Relaxed point defects in RhPtNi2 (P4/mmm)

Each is one defect in a periodic cell, named by the atoms that it adds and removes. Nearby atoms may have rearranged, and its site needn't be the most stable one. Unless it was free, the lattice is the bulk crystal's, which may come from another functional.

One interstitial H atom (HNi16Pt8Rh8, net moment 24.5 μB), relaxed in r2SCAN with the lattice free:
33
Lattice="7.5852 0 0 7.5852 7.5852 0 -18.963 -18.963 7.1455" pbc="T T T"
Ni -1.94 -3.817 1.783
H 0.004 -3.817 1.783
Ni 1.947 -3.817 1.783
Ni 0.004 -1.874 1.783
Ni 3.796 -1.909 1.783
Ni 1.913 -0.025 1.783
Ni 5.68 -0.025 1.783
Ni 7.589 1.824 1.783
Ni 3.796 1.859 1.783
Rh -7.581 -7.61 3.569
Rh -3.789 -7.61 3.582
Pt -5.68 -5.719 3.575
Pt -1.898 -5.719 3.575
Rh -3.789 -3.817 3.569
Rh 0.004 -3.817 3.597
Pt -1.898 -1.916 3.575
Pt 1.906 -1.916 3.575
Ni -11.374 -13.289 5.355
Ni -7.581 -13.309 5.356
Ni -9.488 -11.403 5.356
Ni -5.675 -11.403 5.356
Ni -7.581 -9.497 5.356
Ni -3.789 -9.516 5.355
Ni -5.695 -7.61 5.355
Ni -1.883 -7.61 5.355
Pt -17.057 -17.097 7.136
Pt -13.276 -17.097 7.136
Rh -15.167 -15.195 7.142
Rh -11.374 -15.195 7.114
Pt -13.276 -13.293 7.136
Pt -9.472 -13.293 7.136
Rh -11.374 -11.403 7.142
Rh -7.581 -11.403 7.129
